Relaxed structures from a DFT study of P substituting for Co at the coincidence interface of Si-terminated CoSi2(111) with Ta-terminated WC-type TaN(0001)

They can include metastable forms and reference structures, such as a clean host or a free molecule. Learned potentials proposed many of the starting structures, and made any amorphous part.

A periodic cell (Co34N36PSi70Ta48), relaxed in r2SCAN with the first 45 atoms held:
189
Lattice="9.3964 3.255 0 -7.5171 6.51 0 -0.1639 0.9145 26.5371" pbc="T T T"
Si 1.687 0.742 0.128
Si -0.131 4.011 0.103
Si 3.576 4.045 0.129
Si 7.318 3.988 0.099
Si -3.946 4.058 0.101
Si -2.024 7.272 0.135
Si 1.707 7.274 0.096
N 1.868 2.199 21.622
N -0.972 2.737 21.575
N 6.531 3.838 21.599
N 3.727 4.382 21.619
N 0.939 4.903 21.608
N -1.88 5.462 21.583
N -4.708 6.033 21.604
N 5.61 6.568 21.572
N -2.832 8.194 21.626
N 2.803 7.103 21.67
N -0.011 7.632 21.677
N 1.852 9.805 21.669
Ta 0.573 3.221 23.025
Ta 5.259 4.99 23.018
Ta -3.072 6.56 23.031
Ta -2.212 3.837 23.082
Ta 8.086 4.396 23.073
Ta 2.438 5.461 23.113
Ta -0.325 5.97 23.085
Ta -5.94 7.055 23.11
Ta 4.397 7.661 23.074
Ta -1.253 8.77 23.114
Ta 3.425 2.756 23.169
Ta 1.547 8.18 23.328
Si 5.187 3.729 25.204
Si 1.699 3.808 25.207
Si 3.328 7.011 25.234
Si -0.369 7.232 25.238
Si -4.138 7.261 25.209
Si 1.672 10.322 25.232
Si -2.219 3.852 25.54
Co -0.35 2.758 25.626
Co -2.204 6.015 25.647
Co 5.301 6.028 25.629
Co -5.937 5.936 25.697
Co 1.456 6.027 25.702
Co -0.284 9.345 25.703
Co 3.421 2.764 26.134
Si -0.131 1.847 1.569
Si -5.762 5.106 1.581
Si -1.989 5.111 1.571
Si 1.747 5.114 1.579
Si 5.507 5.122 1.565
Si -0.12 8.37 1.579
Si 3.657 1.859 1.79
Co -3.865 4.032 2.334
Co -0.114 4.014 2.34
Co 7.393 4.032 2.332
Co 1.763 7.28 2.338
Co 1.736 0.756 2.37
Co 3.644 4.067 2.374
Co -1.954 7.26 2.382
Si -1.987 2.942 3.128
Si 1.771 2.943 3.146
Si 5.542 2.95 3.149
Si -3.859 6.189 3.147
Si -0.079 6.175 3.142
Si 3.658 6.228 3.13
Si 1.745 9.442 3.128
Si -3.805 4.047 4.647
Si 7.457 4.034 4.644
Si 1.823 7.289 4.647
Si -0.039 4.028 4.651
Si 3.716 4.044 4.673
Si -5.682 7.291 4.675
Si -1.913 7.282 4.678
Co 5.592 2.941 5.435
Co -1.923 2.956 5.413
Co 1.856 2.951 5.436
Co -3.791 6.217 5.436
Co -0.029 6.189 5.429
Co 3.716 6.222 5.409
Co 1.828 9.457 5.408
Si -0.039 1.868 6.143
Si 3.735 1.867 6.235
Si -5.67 5.127 6.171
Si -1.905 5.118 6.195
Si 1.861 5.127 6.195
Si 5.6 5.123 6.157
Si -0.037 8.365 6.178
Si 5.648 2.935 7.716
Si -1.868 2.976 7.699
Si 1.938 3.003 7.707
Si -3.703 6.22 7.708
Si 0.026 6.194 7.707
Si 3.776 6.226 7.691
Si 1.881 9.457 7.681
Co 0.061 1.913 8.443
Co 5.638 5.12 8.45
Co -5.582 5.14 8.481
Co -1.852 5.147 8.524
Co 1.93 5.144 8.517
Co 0.029 8.343 8.494
Co 3.79 1.869 8.607
Si -5.627 7.294 9.048
Si 7.546 4.044 9.091
Si -3.689 4.012 9.237
Si 0.04 4.101 9.245
Si 1.932 7.309 9.247
Si 3.797 4.062 9.289
Si -1.821 7.281 9.321
Si -0.023 2.024 10.625
Si 5.716 5.111 10.706
Si 3.883 8.264 10.675
Si 0.061 8.391 10.736
Si 3.99 1.943 10.82
Si -1.808 5.139 10.795
Si 1.981 5.168 10.768
Co 7.654 4.069 11.316
Co -3.668 3.974 11.633
Co 0.082 4.113 11.636
P -5.609 7.296 11.57
Co 2.097 7.392 11.635
Co 3.823 4.012 11.755
Co -1.834 7.296 11.866
Si 0.26 6.378 12.146
Si -1.724 2.818 12.206
Si 5.831 3.114 12.227
Si -3.718 6.05 12.239
Si 3.888 6.162 12.159
Si 1.925 3.044 12.298
Si 1.8 9.534 12.271
Ta 8.055 4.334 14.281
Ta 5.251 4.917 14.264
Ta 2.419 5.459 14.259
Ta -5.968 7.136 14.281
Ta 4.337 7.674 14.291
Ta 3.442 2.78 14.377
Ta 0.483 3.295 14.37
Ta -2.299 3.879 14.392
Ta -0.435 5.97 14.441
Ta 1.515 8.106 14.38
Ta -3.135 6.613 14.518
Ta -1.292 8.647 14.466
N 1.832 2.223 15.796
N -1.026 2.74 15.821
N 6.517 3.838 15.804
N 3.711 4.394 15.789
N 0.887 4.905 15.836
N -4.76 6.021 15.832
N 5.562 6.563 15.807
N 2.779 7.07 15.801
N 1.834 9.794 15.78
N -1.95 5.463 15.924
N -0.029 7.609 15.893
N -2.86 8.207 15.923
Ta 8.098 4.375 17.249
Ta 5.277 4.929 17.244
Ta 3.396 2.761 17.283
Ta 0.579 3.288 17.265
Ta -2.245 3.83 17.281
Ta 2.463 5.463 17.254
Ta -0.352 6.001 17.311
Ta -3.184 6.557 17.322
Ta -6.003 7.094 17.257
Ta 4.331 7.637 17.257
Ta 1.529 8.175 17.286
Ta -1.288 8.725 17.311
N 1.842 2.206 18.722
N -0.98 2.742 18.714
N 6.541 3.844 18.717
N 3.717 4.386 18.716
N 0.912 4.919 18.723
N -1.912 5.462 18.74
N -4.748 6.009 18.725
N 5.59 6.552 18.711
N 2.78 7.094 18.73
N -2.857 8.191 18.747
N 1.841 9.801 18.728
N -0.024 7.637 18.755
Ta 3.415 2.756 20.192
Ta 0.601 3.291 20.162
Ta -2.223 3.836 20.162
Ta 8.11 4.372 20.172
Ta 5.289 4.924 20.155
Ta 2.48 5.47 20.185
Ta -0.329 6.008 20.192
Ta -3.16 6.556 20.178
Ta -5.985 7.093 20.185
Ta 4.349 7.644 20.175
Ta 1.54 8.179 20.233
Ta -1.278 8.721 20.199

A slab (Co34N36PSi70Ta48), relaxed in r2SCAN with the first 45 atoms held:
189
Lattice="9.3964 3.255 0 -7.5171 6.51 0 0 0 37.41" pbc="T T F"
N -0.974 2.744 13.722
N -3.788 3.32 13.722
N 6.529 3.841 13.749
N 0.934 4.908 13.749
N -1.882 5.469 13.722
N -4.71 6.039 13.749
N -0.03 0.044 13.817
N 4.682 1.687 13.768
N 1.865 2.205 13.768
N 3.722 4.386 13.768
N 2.799 7.108 13.817
N -0.016 7.635 13.817
Ta -1.312 1.146 15.223
Ta 0.571 3.227 15.17
Ta -2.215 3.844 15.227
Ta -5.002 4.412 15.223
Ta 5.255 4.995 15.17
Ta -0.329 5.974 15.223
Ta -3.073 6.565 15.17
Ta 1.574 0.55 15.258
Ta 6.261 2.263 15.258
Ta 3.423 2.759 15.314
Ta 2.434 5.465 15.258
Ta 1.544 8.184 15.473
Si -0.207 0.553 17.38
Si 5.188 3.728 17.352
Si 1.702 3.803 17.352
Si 3.328 7.006 17.38
Si -0.368 7.228 17.38
Si -4.138 7.257 17.352
Si -2.215 3.844 17.686
Co -0.345 2.753 17.779
Co 7.234 2.831 17.846
Co -5.937 5.933 17.846
Co -2.204 6.009 17.779
Co 1.456 6.023 17.846
Co 5.302 6.026 17.779
Co 3.423 2.759 18.279
Si 1.526 1.652 18.813
Si -0.294 4.922 18.784
Si 7.155 4.897 18.784
Si -4.108 4.968 18.784
Si 3.413 4.956 18.813
Si -2.187 8.18 18.813
Si 1.544 8.184 18.778
P -1.897 5.473 4.659
Ta 1.528 0.612 6.511
Ta 6.24 2.202 6.509
Ta 3.398 2.771 6.509
Ta 0.593 3.313 6.505
Ta -2.223 3.804 6.479
Ta -5.021 4.392 6.507
Ta 8.109 4.361 6.511
Ta 5.304 4.901 6.508
Ta 2.506 5.489 6.512
Ta -0.295 6.03 6.484
Ta -3.187 6.585 6.481
Ta 1.571 8.187 6.516
N -1.901 5.473 7.938
N -0.023 0.045 7.992
N 4.672 1.683 7.986
N 1.846 2.226 7.979
N -0.96 2.749 7.983
N -3.787 3.295 7.983
N 6.552 3.828 7.98
N 3.735 4.387 7.987
N 0.928 4.93 7.987
N -4.73 6.019 7.987
N 2.809 7.106 7.984
N -0.013 7.649 7.992
Ta 1.542 0.591 9.416
Ta -1.277 1.128 9.413
Ta 6.242 2.213 9.413
Ta 3.421 2.76 9.414
Ta 0.602 3.304 9.406
Ta -2.215 3.844 9.392
Ta -5.032 4.389 9.41
Ta 5.302 4.927 9.409
Ta 2.485 5.475 9.416
Ta -0.333 6.016 9.401
Ta -3.154 6.558 9.396
Ta 1.546 8.184 9.428
N -0.024 0.041 10.882
N 4.677 1.678 10.866
N 1.858 2.215 10.869
N -0.965 2.755 10.858
N -3.783 3.306 10.858
N 6.554 3.839 10.866
N 3.732 4.386 10.868
N 0.919 4.931 10.863
N -1.897 5.473 10.852
N -4.721 6.018 10.863
N 2.795 7.104 10.883
N -0.016 7.642 10.88
Ta 1.541 0.589 12.332
Ta -1.28 1.123 12.322
Ta 6.244 2.214 12.332
Ta 3.423 2.759 12.332
Ta 0.607 3.298 12.305
Ta -2.215 3.845 12.297
Ta -5.038 4.396 12.321
Ta 5.297 4.929 12.305
Ta 2.485 5.475 12.332
Ta -0.326 6.014 12.318
Ta -3.152 6.561 12.302
Ta 1.544 8.184 12.377
Si -0.34 2.748 20.259
Si 7.188 2.764 20.268
Si -5.972 6.006 20.269
Si -2.202 6.014 20.259
Si 1.537 6.017 20.269
Si 5.296 6.022 20.259
Si 3.422 2.759 20.473
Co -4.084 4.931 21.03
Co -0.337 4.919 21.032
Co 7.175 4.934 21.032
Co 1.543 8.185 21.036
Co 1.508 1.653 21.071
Co 3.421 4.968 21.07
Co -2.18 8.164 21.066
Si -0.365 0.578 21.846
Si -2.214 3.843 21.835
Si 1.535 3.844 21.847
Si 5.307 3.849 21.841
Si -4.093 7.09 21.841
Si -0.312 7.08 21.84
Si 3.428 7.128 21.838
Si 1.538 1.667 23.38
Si -4.091 4.932 23.352
Si -0.329 4.926 23.357
Si 3.426 4.935 23.377
Si 7.177 4.934 23.356
Si -2.21 8.181 23.373
Si 1.545 8.183 23.358
Co -0.35 0.585 24.14
Co -2.212 3.849 24.132
Co 1.551 3.838 24.141
Co 5.302 3.841 24.13
Co -4.092 7.097 24.129
Co -0.33 7.094 24.129
Co 3.427 7.107 24.125
Si -0.338 2.758 24.883
Si 3.425 2.754 24.905
Si 7.176 2.754 24.901
Si -5.978 6.017 24.888
Si -2.212 6.012 24.896
Si 1.549 6.011 24.886
Si 5.305 6.015 24.881
Si -0.35 0.576 26.444
Si 1.563 3.832 26.445
Si 5.311 3.847 26.419
Si -2.213 3.857 26.441
Si -4.102 7.099 26.418
Si -0.328 7.085 26.42
Si 3.427 7.1 26.428
Co 3.453 2.748 27.22
Co 7.165 2.733 27.214
Co -0.333 2.756 27.182
Co -5.972 6.015 27.189
Co -2.22 6.035 27.211
Co 1.548 6.011 27.187
Co 5.305 6.01 27.185
Si 1.543 1.678 27.962
Si -4.096 4.918 27.958
Si -0.335 4.917 27.955
Si 3.422 4.932 27.963
Si 7.192 4.923 27.954
Si -2.211 8.177 27.978
Si 1.556 8.179 27.962
Si 3.47 2.748 29.499
Si 7.153 2.72 29.496
Si -0.331 2.753 29.487
Si -5.984 6.006 29.483
Si 1.558 6.002 29.482
Si 5.307 6.022 29.48
Si -2.227 6.061 29.498
Co -0.395 4.942 30.245
Co 7.199 4.86 30.247
Co 1.596 1.715 30.256
Co -4.065 4.937 30.251
Co 3.425 4.898 30.258
Co 1.521 8.195 30.256
Si -0.265 0.615 30.89
Si -2.221 3.767 30.881
Si 1.487 3.886 30.891
Si 5.308 3.964 30.91
Si -4.199 7.032 30.912
Si -0.231 7.03 30.905
Si 3.425 7.097 30.896

A slab (Co34N36PSi70Ta48), relaxed in r2SCAN with the first 45 atoms held:
189
Lattice="9.3964 3.255 0 -7.5171 6.51 0 0 0 37.41" pbc="T T F"
N -0.974 2.744 13.722
N -3.788 3.32 13.722
N 6.529 3.841 13.749
N 0.934 4.908 13.749
N -1.882 5.469 13.722
N -4.71 6.039 13.749
N -0.03 0.044 13.817
N 4.682 1.687 13.768
N 1.865 2.205 13.768
N 3.722 4.386 13.768
N 2.799 7.108 13.817
N -0.016 7.635 13.817
Ta -1.312 1.146 15.223
Ta 0.571 3.227 15.17
Ta -2.215 3.844 15.227
Ta -5.002 4.412 15.223
Ta 5.255 4.995 15.17
Ta -0.329 5.974 15.223
Ta -3.073 6.565 15.17
Ta 1.574 0.55 15.258
Ta 6.261 2.263 15.258
Ta 3.423 2.759 15.314
Ta 2.434 5.465 15.258
Ta 1.544 8.184 15.473
Si -0.207 0.553 17.38
Si 5.188 3.728 17.352
Si 1.702 3.803 17.352
Si 3.328 7.006 17.38
Si -0.368 7.228 17.38
Si -4.138 7.257 17.352
Si -2.215 3.844 17.686
Co -0.345 2.753 17.779
Co 7.234 2.831 17.846
Co -5.937 5.933 17.846
Co -2.204 6.009 17.779
Co 1.456 6.023 17.846
Co 5.302 6.026 17.779
Co 3.423 2.759 18.279
Si 1.526 1.652 18.813
Si -0.294 4.922 18.784
Si 7.155 4.897 18.784
Si -4.108 4.968 18.784
Si 3.413 4.956 18.813
Si -2.187 8.18 18.813
Si 1.544 8.184 18.778
Ta 1.543 0.589 6.506
Ta -1.275 1.131 6.505
Ta 6.243 2.217 6.506
Ta 3.423 2.76 6.504
Ta 0.604 3.302 6.502
Ta -2.215 3.845 6.5
Ta -5.035 4.388 6.505
Ta 5.302 4.929 6.502
Ta 2.483 5.473 6.506
Ta -0.335 6.016 6.505
Ta -3.155 6.558 6.502
Ta 1.544 8.185 6.511
N -0.022 0.045 7.984
N 4.676 1.676 7.98
N 1.858 2.216 7.98
N -0.962 2.758 7.977
N -3.782 3.303 7.977
N 6.555 3.844 7.98
N 3.735 4.387 7.98
N 0.918 4.93 7.98
N -1.901 5.473 7.977
N -4.721 6.015 7.98
N 2.795 7.101 7.984
N -0.02 7.643 7.984
Ta 1.543 0.589 9.412
Ta -1.275 1.13 9.409
Ta 6.243 2.216 9.412
Ta 3.423 2.759 9.409
Ta 0.605 3.301 9.405
Ta -2.215 3.844 9.4
Ta -5.036 4.388 9.409
Ta 5.301 4.929 9.405
Ta 2.483 5.473 9.412
Ta -0.334 6.016 9.409
Ta -3.154 6.558 9.405
Ta 1.544 8.184 9.424
N -0.024 0.041 10.88
N 4.678 1.679 10.866
N 1.86 2.213 10.866
N -0.964 2.755 10.858
N -3.784 3.306 10.857
N 6.554 3.842 10.863
N 3.732 4.386 10.866
N 0.92 4.93 10.862
N -1.897 5.473 10.857
N -4.722 6.017 10.863
N 2.793 7.104 10.88
N -0.017 7.643 10.88
Ta 1.541 0.589 12.331
Ta -1.28 1.123 12.32
Ta 6.244 2.214 12.331
Ta 3.423 2.759 12.331
Ta 0.607 3.297 12.304
Ta -2.215 3.844 12.299
Ta -5.039 4.396 12.32
Ta 5.297 4.929 12.304
Ta 2.485 5.475 12.331
Ta -0.325 6.014 12.321
Ta -3.152 6.562 12.304
Ta 1.544 8.184 12.376
Si -0.339 2.748 20.259
Si 7.19 2.764 20.271
Si -5.971 6.005 20.269
Si -2.202 6.012 20.261
Si 1.538 6.017 20.27
Si 5.297 6.022 20.259
Si 3.42 2.759 20.476
Co -4.083 4.929 21.03
Co -0.335 4.918 21.032
Co 7.176 4.935 21.031
Co 1.545 8.186 21.035
Co 1.507 1.652 21.07
Co 3.421 4.969 21.068
Co -2.181 8.164 21.063
Si -0.365 0.579 21.846
Si -2.212 3.843 21.835
Si 1.535 3.844 21.847
Si 5.307 3.85 21.837
Si -4.094 7.09 21.838
Si -0.312 7.08 21.834
Si 3.428 7.128 21.837
Si 1.539 1.665 23.381
Si -4.089 4.931 23.35
Si -0.325 4.925 23.357
Si 3.428 4.933 23.376
Si 7.178 4.934 23.355
Si -2.209 8.18 23.373
Si 1.545 8.183 23.357
Co -0.35 0.584 24.141
Co 1.555 3.837 24.142
Co 5.303 3.84 24.124
Co -2.211 3.851 24.134
Co -4.09 7.096 24.125
Co -0.329 7.095 24.123
Co 3.428 7.106 24.126
Si -0.334 2.758 24.894
Si 3.427 2.753 24.916
Si 7.179 2.754 24.911
Si -5.976 6.016 24.893
Si -2.209 6.011 24.907
Si 1.552 6.01 24.891
Si 5.307 6.015 24.886
Si -0.346 0.581 26.445
Si 1.563 3.832 26.444
Si -2.207 3.858 26.443
Si 5.31 3.859 26.408
Si -4.106 7.091 26.407
Si -0.314 7.084 26.408
Si 3.429 7.1 26.426
Co 3.456 2.741 27.237
Co 7.16 2.738 27.233
Co -0.331 2.758 27.195
Co -5.968 6.016 27.196
Co -2.211 6.043 27.231
Co 1.548 6.014 27.195
Co 5.307 6.01 27.192
Si -2.211 8.182 27.875
Si 1.533 1.67 27.976
Si -4.102 4.923 27.964
Si -0.32 4.918 27.97
Si 3.428 4.94 27.969
Si 7.188 4.941 27.969
Si 1.558 8.177 27.968
Si -0.329 2.756 29.504
Si 3.365 2.804 29.48
Si 7.262 2.788 29.477
Si -2.218 5.932 29.476
Si -5.987 5.999 29.477
Si 1.573 6.001 29.476
Si 5.306 6.036 29.475
Co 1.592 1.697 30.287
Co -4.067 4.942 30.273
Co 3.433 4.901 30.279
Co 7.187 4.877 30.28
Co -0.372 4.951 30.28
Co 1.526 8.192 30.278
P -2.21 8.181 30.643
Si -0.272 0.615 30.908
Si -2.213 3.778 30.903
Si 1.496 3.879 30.908
Si 3.429 7.097 30.908
Si 5.307 4.024 31.039
Si -4.243 7.003 31.04
Si -0.171 7.007 31.037
